Relaxed structures from a DFT study of the ligand transfer F* + Zn(C2H5)2 → C2H5* + ZnF(C2H5), which hands C2H5 to a top Zn atom (originally bonded to 4 F and 1 O) on fluorinated wurtzite ZnO(10-10), with 11.9 F per nm²

They can include metastable forms and reference structures, such as a clean host or a free molecule. Learned potentials proposed many of the starting structures, and made any amorphous part.

A slab (C4F32H10O48Zn65), relaxed in r2SCAN+rVV10 with the first 72 atoms held:
159
Lattice="12.232 0 0 -5.4269 10.9622 0 0 0 30" pbc="T T F"
F 7.604 2.604 6
F 3.189 5.344 6
F -1.225 8.085 6
F 6.592 10.825 6
F 5.708 0.108 6.566
F 1.293 2.848 6.566
F 9.11 5.589 6.566
F 4.696 8.329 6.566
Zn 0.763 1.065 7.164
Zn 8.58 3.806 7.164
Zn 4.166 6.546 7.164
Zn -0.249 9.287 7.164
Zn 6.806 1.475 7.353
Zn 2.391 4.216 7.353
Zn -2.023 6.957 7.353
Zn 5.794 9.697 7.353
O 2.419 0.333 7.753
O 10.237 3.073 7.753
O 5.822 5.814 7.753
O 1.407 8.554 7.753
F 8.484 0.379 7.923
F 4.069 3.119 7.923
F -0.345 5.86 7.923
F 7.472 8.6 7.923
O 11.643 0.29 8.563
Zn 10.093 1.431 8.645
O 7.228 3.031 8.563
Zn 5.678 4.171 8.645
O 2.813 5.771 8.563
Zn 1.264 6.912 8.645
O -1.601 8.512 8.563
Zn -3.151 9.652 8.645
Zn 3.641 1.34 8.679
Zn -0.774 4.081 8.679
Zn 7.043 6.822 8.679
Zn 2.629 9.562 8.679
F 5.519 0.695 8.988
F 1.105 3.436 8.988
F 8.922 6.176 8.988
F 4.507 8.917 8.988
Zn 12.2 0.006 10.413
Zn 7.785 2.747 10.413
Zn 3.371 5.487 10.413
Zn -1.044 8.228 10.413
O 9.46 1.704 10.505
O 5.045 4.444 10.505
O 0.63 7.185 10.505
O -3.784 9.925 10.505
O 3.331 1.725 10.573
O -1.083 4.466 10.573
O 6.734 7.206 10.573
O 2.319 9.947 10.573
Zn 6.114 0.017 10.766
Zn 1.699 2.757 10.766
Zn -2.716 5.498 10.766
Zn 5.102 8.238 10.766
Zn 9.171 0.023 11.44
Zn 10.832 2.724 11.447
Zn 4.756 2.763 11.44
Zn 0.342 5.504 11.44
Zn 6.417 5.465 11.447
Zn -4.073 8.244 11.44
Zn 2.002 8.205 11.447
Zn -2.412 10.946 11.447
O 0.27 1.677 11.48
O 6.446 1.766 11.519
O 8.087 4.417 11.48
O 2.031 4.507 11.519
O -2.384 7.247 11.519
O 3.673 7.158 11.48
O -0.742 9.898 11.48
O 5.433 9.988 11.519
O 2.484 0.294 13.345
O 8.665 0.388 13.312
Zn 0.797 1.321 13.342
O 10.301 3.032 13.347
O 4.253 3.129 13.313
Zn 8.614 4.059 13.342
O 5.886 5.77 13.346
O -0.161 5.867 13.316
Zn 4.205 6.81 13.344
O 1.472 8.519 13.345
O 7.656 8.614 13.306
Zn -0.212 9.552 13.345
Zn 6.986 1.408 13.375
Zn 2.573 4.149 13.374
Zn -1.838 6.89 13.37
Zn 5.975 9.631 13.373
Zn 7.323 6.858 14.033
Zn 3.916 1.378 14.054
Zn -0.497 4.115 14.052
Zn 2.908 9.598 14.055
O 5.553 0.339 14.221
O 1.138 3.074 14.208
O 8.958 5.815 14.202
O 4.544 8.561 14.215
O 11.68 0.331 14.342
O 7.266 3.071 14.345
O 2.854 5.816 14.332
O -1.566 8.556 14.332
Zn 10.001 1.364 14.421
Zn 5.586 4.104 14.428
Zn 1.179 6.851 14.415
Zn -3.245 9.59 14.42
F 3.329 2.04 15.845
F -1.097 4.778 15.85
F 6.747 7.542 15.812
F 2.311 10.256 15.845
Zn 1.445 2.683 16.098
Zn 9.236 5.439 16.091
Zn 4.865 8.177 16.107
Zn 0.422 10.922 16.114
Zn 0.089 0.049 16.19
Zn 7.898 2.791 16.197
Zn 3.5 5.534 16.181
Zn -0.945 8.279 16.182
O 9.449 1.648 16.276
O 5.037 4.381 16.286
O 0.615 7.146 16.27
O -3.787 9.873 16.275
F 1.852 4.488 16.804
F 6.292 1.727 16.896
F -2.568 7.217 16.854
F 5.278 9.954 16.894
O 0.245 1.696 17.076
O 8.059 4.44 17.082
O 3.641 7.186 17.053
O -0.761 9.908 17.089
Zn 0.206 5.564 17.41
Zn 9.031 0.085 17.474
Zn 4.617 2.827 17.494
Zn 8.008 8.308 17.47
Zn 1.982 7.924 17.618
Zn 10.811 2.41 17.651
Zn 6.396 5.16 17.673
Zn -2.43 10.626 17.667
F 6.84 6.978 18.23
F 3.558 1.43 18.271
F -0.837 4.185 18.287
F 2.514 9.68 18.277
F 9.841 1.216 18.831
F 5.456 3.937 18.843
F 1.1 6.627 18.807
F -3.41 9.417 18.83
H -1.617 7.043 19.24
H 1.508 3.12 19.305
H 2.589 4.519 19.431
H 9.066 5.073 19.584
C 2.105 3.719 20.001
H 8.308 6.544 20.196
C -1.74 6.593 20.236
C 9.154 5.862 20.336
H 2.902 3.065 20.373
Zn -0.186 5.466 20.587
H -1.702 7.433 20.937
C 1.258 4.28 21.141
H 9.02 5.392 21.313
H 0.812 3.467 21.722
H 1.883 4.852 21.835

A slab (C4F32H10O48Zn65), relaxed in r2SCAN+rVV10 with the first 72 atoms held:
159
Lattice="12.232 0 0 -5.4269 10.9622 0 0 0 30" pbc="T T F"
F 7.604 2.604 6
F 3.189 5.344 6
F -1.225 8.085 6
F 6.592 10.825 6
F 5.708 0.108 6.566
F 1.293 2.848 6.566
F 9.11 5.589 6.566
F 4.696 8.329 6.566
Zn 0.763 1.065 7.164
Zn 8.58 3.806 7.164
Zn 4.166 6.546 7.164
Zn -0.249 9.287 7.164
Zn 6.806 1.475 7.353
Zn 2.391 4.216 7.353
Zn -2.023 6.957 7.353
Zn 5.794 9.697 7.353
O 2.419 0.333 7.753
O 10.237 3.073 7.753
O 5.822 5.814 7.753
O 1.407 8.554 7.753
F 8.484 0.379 7.923
F 4.069 3.119 7.923
F -0.345 5.86 7.923
F 7.472 8.6 7.923
O 11.643 0.29 8.563
Zn 10.093 1.431 8.645
O 7.228 3.031 8.563
Zn 5.678 4.171 8.645
O 2.813 5.771 8.563
Zn 1.264 6.912 8.645
O -1.601 8.512 8.563
Zn -3.151 9.652 8.645
Zn 3.641 1.34 8.679
Zn -0.774 4.081 8.679
Zn 7.043 6.822 8.679
Zn 2.629 9.562 8.679
F 5.519 0.695 8.988
F 1.105 3.436 8.988
F 8.922 6.176 8.988
F 4.507 8.917 8.988
Zn 12.2 0.006 10.413
Zn 7.785 2.747 10.413
Zn 3.371 5.487 10.413
Zn -1.044 8.228 10.413
O 9.46 1.704 10.505
O 5.045 4.444 10.505
O 0.63 7.185 10.505
O -3.784 9.925 10.505
O 3.331 1.725 10.573
O -1.083 4.466 10.573
O 6.734 7.206 10.573
O 2.319 9.947 10.573
Zn 6.114 0.017 10.766
Zn 1.699 2.757 10.766
Zn -2.716 5.498 10.766
Zn 5.102 8.238 10.766
Zn 9.171 0.023 11.44
Zn 10.832 2.724 11.447
Zn 4.756 2.763 11.44
Zn 0.342 5.504 11.44
Zn 6.417 5.465 11.447
Zn -4.073 8.244 11.44
Zn 2.002 8.205 11.447
Zn -2.412 10.946 11.447
O 0.27 1.677 11.48
O 6.446 1.766 11.519
O 8.087 4.417 11.48
O 2.031 4.507 11.519
O -2.384 7.247 11.519
O 3.673 7.158 11.48
O -0.742 9.898 11.48
O 5.433 9.988 11.519
O 2.484 0.293 13.347
O 8.666 0.387 13.312
Zn 0.798 1.323 13.344
O 10.3 3.033 13.347
O 4.254 3.129 13.313
Zn 8.614 4.064 13.344
O 5.885 5.772 13.346
O -0.162 5.87 13.311
Zn 4.203 6.807 13.344
O 1.473 8.521 13.342
O 7.655 8.612 13.31
Zn -0.214 9.55 13.344
Zn 6.988 1.408 13.373
Zn 2.576 4.149 13.372
Zn -1.84 6.89 13.372
Zn 5.974 9.627 13.372
Zn 3.918 1.377 14.049
Zn -0.494 4.114 14.043
Zn 7.317 6.86 14.046
Zn 2.908 9.598 14.055
O 5.555 0.338 14.218
O 1.142 3.077 14.213
O 8.955 5.82 14.21
O 4.543 8.557 14.219
O 11.681 0.328 14.338
O 7.267 3.071 14.341
O 2.854 5.812 14.34
O -1.565 8.555 14.338
Zn 10.003 1.363 14.419
Zn 5.588 4.105 14.426
Zn 1.18 6.853 14.405
Zn -3.244 9.588 14.422
F 3.335 2.038 15.842
F -1.089 4.797 15.832
F 6.738 7.526 15.835
F 2.31 10.252 15.846
Zn 1.452 2.686 16.101
Zn 9.241 5.446 16.098
Zn 4.852 8.172 16.111
Zn 0.423 10.923 16.109
Zn 0.088 0.036 16.185
Zn 7.899 2.788 16.191
Zn 3.501 5.532 16.188
Zn -0.939 8.288 16.188
O 9.444 1.638 16.273
O 5.043 4.385 16.283
O 0.623 7.153 16.257
O -3.786 9.863 16.281
F 6.29 1.728 16.898
F 1.872 4.47 16.868
F -2.535 7.204 16.896
F 5.274 9.949 16.893
O 0.239 1.691 17.055
O 8.064 4.434 17.077
O 3.637 7.181 17.071
O -0.77 9.924 17.087
Zn 0.203 5.568 17.385
Zn 9.024 0.076 17.473
Zn 4.619 2.828 17.483
Zn 8.027 8.304 17.483
Zn 10.805 2.393 17.642
Zn 1.974 7.914 17.633
Zn 6.406 5.156 17.679
Zn -2.435 10.646 17.672
F -0.865 4.185 18.247
F 3.521 1.466 18.276
F 6.906 6.953 18.263
F 2.506 9.675 18.279
F 9.841 1.203 18.829
F 5.439 3.944 18.841
F 1.012 6.66 18.805
F -3.389 9.423 18.838
H 9.109 4.931 19.473
H 0.563 2.179 19.613
H -1.641 6.98 19.701
H 2.039 4.224 19.784
C 9.167 5.494 20.408
H 8.302 6.169 20.433
Zn -0.157 5.138 20.513
C -1.754 6.267 20.527
H 1.942 1.832 20.636
C 1.042 2.452 20.558
C 1.382 3.939 20.616
H 9.036 4.779 21.224
H 0.371 2.15 21.365
H -1.73 6.863 21.445
H 1.928 4.179 21.533

A slab (C4F32H10O48Zn65), relaxed in r2SCAN+rVV10 with the first 72 atoms held:
159
Lattice="12.232 0 0 -5.4269 10.9622 0 0 0 30" pbc="T T F"
F 7.604 2.604 6
F 3.189 5.344 6
F -1.225 8.085 6
F 6.592 10.825 6
F 5.708 0.108 6.566
F 1.293 2.848 6.566
F 9.11 5.589 6.566
F 4.696 8.329 6.566
Zn 0.763 1.065 7.164
Zn 8.58 3.806 7.164
Zn 4.166 6.546 7.164
Zn -0.249 9.287 7.164
Zn 6.806 1.475 7.353
Zn 2.391 4.216 7.353
Zn -2.023 6.957 7.353
Zn 5.794 9.697 7.353
O 2.419 0.333 7.753
O 10.237 3.073 7.753
O 5.822 5.814 7.753
O 1.407 8.554 7.753
F 8.484 0.379 7.923
F 4.069 3.119 7.923
F -0.345 5.86 7.923
F 7.472 8.6 7.923
O 11.643 0.29 8.563
Zn 10.093 1.431 8.645
O 7.228 3.031 8.563
Zn 5.678 4.171 8.645
O 2.813 5.771 8.563
Zn 1.264 6.912 8.645
O -1.601 8.512 8.563
Zn -3.151 9.652 8.645
Zn 3.641 1.34 8.679
Zn -0.774 4.081 8.679
Zn 7.043 6.822 8.679
Zn 2.629 9.562 8.679
F 5.519 0.695 8.988
F 1.105 3.436 8.988
F 8.922 6.176 8.988
F 4.507 8.917 8.988
Zn 12.2 0.006 10.413
Zn 7.785 2.747 10.413
Zn 3.371 5.487 10.413
Zn -1.044 8.228 10.413
O 9.46 1.704 10.505
O 5.045 4.444 10.505
O 0.63 7.185 10.505
O -3.784 9.925 10.505
O 3.331 1.725 10.573
O -1.083 4.466 10.573
O 6.734 7.206 10.573
O 2.319 9.947 10.573
Zn 6.114 0.017 10.766
Zn 1.699 2.757 10.766
Zn -2.716 5.498 10.766
Zn 5.102 8.238 10.766
Zn 9.171 0.023 11.44
Zn 10.832 2.724 11.447
Zn 4.756 2.763 11.44
Zn 0.342 5.504 11.44
Zn 6.417 5.465 11.447
Zn -4.073 8.244 11.44
Zn 2.002 8.205 11.447
Zn -2.412 10.946 11.447
O 0.27 1.677 11.48
O 6.446 1.766 11.519
O 8.087 4.417 11.48
O 2.031 4.507 11.519
O -2.384 7.247 11.519
O 3.673 7.158 11.48
O -0.742 9.898 11.48
O 5.433 9.988 11.519
O 2.485 0.295 13.343
O 8.662 0.388 13.31
Zn 0.798 1.32 13.343
O 10.301 3.034 13.346
O 4.256 3.131 13.315
Zn 8.612 4.061 13.343
O 5.884 5.769 13.349
O -0.156 5.871 13.313
Zn 4.202 6.805 13.345
O 1.474 8.516 13.345
O 7.652 8.61 13.309
Zn -0.207 9.553 13.341
Zn 6.985 1.412 13.376
Zn 2.575 4.149 13.374
Zn -1.834 6.893 13.369
Zn 5.973 9.627 13.374
Zn -0.49 4.113 14.039
Zn 7.318 6.858 14.046
Zn 3.916 1.379 14.055
Zn 2.906 9.6 14.055
O 5.554 0.34 14.217
O 1.142 3.072 14.209
O 8.957 5.82 14.19
O 4.54 8.557 14.217
O 11.677 0.33 14.336
O 7.265 3.073 14.346
O 2.854 5.812 14.343
O -1.559 8.56 14.326
Zn 9.999 1.363 14.417
Zn 5.585 4.105 14.437
Zn 1.178 6.852 14.422
Zn -3.241 9.587 14.414
F 3.335 2.044 15.843
F -1.074 4.804 15.827
F 6.724 7.513 15.836
F 2.308 10.25 15.847
Zn 1.45 2.679 16.1
Zn 9.259 5.45 16.076
Zn 4.842 8.168 16.108
Zn 0.421 10.922 16.109
Zn 0.077 0.046 16.186
Zn 7.907 2.788 16.196
Zn 3.494 5.524 16.194
Zn -0.936 8.295 16.18
O 9.446 1.628 16.271
O 5.046 4.391 16.303
O 0.616 7.152 16.277
O -3.795 9.878 16.261
F 1.845 4.478 16.833
F -2.581 7.25 16.795
F 6.302 1.722 16.886
F 5.273 9.943 16.89
O 0.242 1.694 17.071
O 8.1 4.438 17.067
O 3.641 7.172 17.078
O -0.782 9.93 17.082
Zn 0.185 5.562 17.409
Zn 9.019 0.066 17.472
Zn 4.65 2.837 17.519
Zn 8.019 8.326 17.476
Zn 10.799 2.39 17.643
Zn -2.447 10.666 17.647
Zn 6.442 5.173 17.651
Zn 1.975 7.889 17.654
F -0.904 4.186 18.249
F 3.544 1.466 18.272
F 6.931 6.956 18.269
F 2.503 9.66 18.279
F 9.842 1.188 18.826
F 5.632 3.872 18.828
F 1.053 6.6 18.822
F -3.454 9.497 18.822
H 2.898 4.619 19.202
H -2.591 5.855 19.201
H -1.437 7.203 19.219
H 1.167 2.812 19.542
C -2.135 6.622 19.834
H 3.596 3.282 20.133
C 2.832 4.065 20.145
H -2.93 7.315 20.13
C 1.439 3.482 20.366
Zn 0.013 4.787 20.599
H 3.123 4.771 20.926
C -1.43 6.011 21.043
H 1.433 2.863 21.27
H -2.148 5.466 21.665
H -1.007 6.799 21.674

A slab (C2F31H5O48Zn64), relaxed in r2SCAN+rVV10 with the first 72 atoms held:
150
Lattice="12.232 0 0 -5.4269 10.9622 0 0 0 30" pbc="T T F"
F 7.604 2.604 6
F 3.189 5.344 6
F -1.225 8.085 6
F 6.592 10.825 6
F 5.708 0.108 6.566
F 1.293 2.848 6.566
F 9.11 5.589 6.566
F 4.696 8.329 6.566
Zn 0.763 1.065 7.164
Zn 8.58 3.806 7.164
Zn 4.166 6.546 7.164
Zn -0.249 9.287 7.164
Zn 6.806 1.475 7.353
Zn 2.391 4.216 7.353
Zn -2.023 6.957 7.353
Zn 5.794 9.697 7.353
O 2.419 0.333 7.753
O 10.237 3.073 7.753
O 5.822 5.814 7.753
O 1.407 8.554 7.753
F 8.484 0.379 7.923
F 4.069 3.119 7.923
F -0.345 5.86 7.923
F 7.472 8.6 7.923
O 11.643 0.29 8.563
Zn 10.093 1.431 8.645
O 7.228 3.031 8.563
Zn 5.678 4.171 8.645
O 2.813 5.771 8.563
Zn 1.264 6.912 8.645
O -1.601 8.512 8.563
Zn -3.151 9.652 8.645
Zn 3.641 1.34 8.679
Zn -0.774 4.081 8.679
Zn 7.043 6.822 8.679
Zn 2.629 9.562 8.679
F 5.519 0.695 8.988
F 1.105 3.436 8.988
F 8.922 6.176 8.988
F 4.507 8.917 8.988
Zn 12.2 0.006 10.413
Zn 7.785 2.747 10.413
Zn 3.371 5.487 10.413
Zn -1.044 8.228 10.413
O 9.46 1.704 10.505
O 5.045 4.444 10.505
O 0.63 7.185 10.505
O -3.784 9.925 10.505
O 3.331 1.725 10.573
O -1.083 4.466 10.573
O 6.734 7.206 10.573
O 2.319 9.947 10.573
Zn 6.114 0.017 10.766
Zn 1.699 2.757 10.766
Zn -2.716 5.498 10.766
Zn 5.102 8.238 10.766
Zn 9.171 0.023 11.44
Zn 10.832 2.724 11.447
Zn 4.756 2.763 11.44
Zn 0.342 5.504 11.44
Zn 6.417 5.465 11.447
Zn -4.073 8.244 11.44
Zn 2.002 8.205 11.447
Zn -2.412 10.946 11.447
O 0.27 1.677 11.48
O 6.446 1.766 11.519
O 8.087 4.417 11.48
O 2.031 4.507 11.519
O -2.384 7.247 11.519
O 3.673 7.158 11.48
O -0.742 9.898 11.48
O 5.433 9.988 11.519
O 2.481 0.298 13.343
O 8.667 0.389 13.305
Zn 0.797 1.331 13.348
O 10.3 3.034 13.336
O 4.253 3.126 13.309
Zn 8.62 4.07 13.346
O 5.889 5.781 13.343
O -0.17 5.867 13.305
Zn 4.205 6.814 13.346
O 1.469 8.517 13.342
O 7.648 8.608 13.311
Zn -0.217 9.548 13.348
Zn 6.987 1.405 13.374
Zn 2.575 4.145 13.371
Zn -1.844 6.892 13.377
Zn 5.971 9.629 13.379
Zn 3.914 1.377 14.058
Zn -0.504 4.12 14.059
Zn 7.321 6.859 14.067
Zn 2.896 9.603 14.054
O 5.551 0.339 14.215
O 1.14 3.084 14.216
O 8.956 5.819 14.22
O 4.532 8.565 14.224
O 11.676 0.336 14.336
O 7.273 3.069 14.336
O 2.854 5.811 14.33
O -1.573 8.56 14.335
Zn 9.997 1.372 14.415
Zn 5.598 4.104 14.404
Zn 1.17 6.84 14.414
Zn -3.249 9.592 14.419
F 3.32 2.058 15.839
F -1.097 4.713 15.849
F 6.704 7.531 15.843
F 2.328 10.327 15.823
Zn 1.429 2.73 16.111
Zn 9.295 5.424 16.111
Zn 4.811 8.197 16.123
Zn 0.438 10.917 16.11
Zn 0.072 0.076 16.191
Zn 7.908 2.793 16.189
Zn 3.516 5.526 16.163
Zn -0.922 8.271 16.184
O 9.466 1.663 16.269
O 5.059 4.385 16.258
O 0.609 7.118 16.251
O -3.811 9.884 16.267
F 6.292 1.733 16.892
F 1.921 4.471 16.929
F -2.555 7.221 16.865
F 5.283 9.957 16.898
O 0.241 1.718 17.08
O 8.077 4.438 17.079
O 3.634 7.158 17.081
O -0.788 9.93 17.055
Zn 9.039 0.101 17.474
Zn 4.619 2.829 17.455
Zn 8.013 8.312 17.453
Zn 10.819 2.483 17.641
Zn 6.409 5.163 17.642
Zn 0.359 5.672 17.614
Zn -2.451 10.658 17.629
Zn 1.968 7.761 17.769
F 2.555 9.634 18.223
F 3.535 1.459 18.267
F -0.785 4.248 18.282
F 6.942 6.938 18.272
F 9.843 1.263 18.811
F 5.41 3.971 18.814
F -3.372 9.413 18.812
C 0.852 6.869 19.346
H -1.342 6.983 19.343
H -0.551 8.547 19.271
C -0.48 7.549 19.706
H 0.933 5.877 19.811
H 1.678 7.384 19.866
H -0.601 7.649 20.787
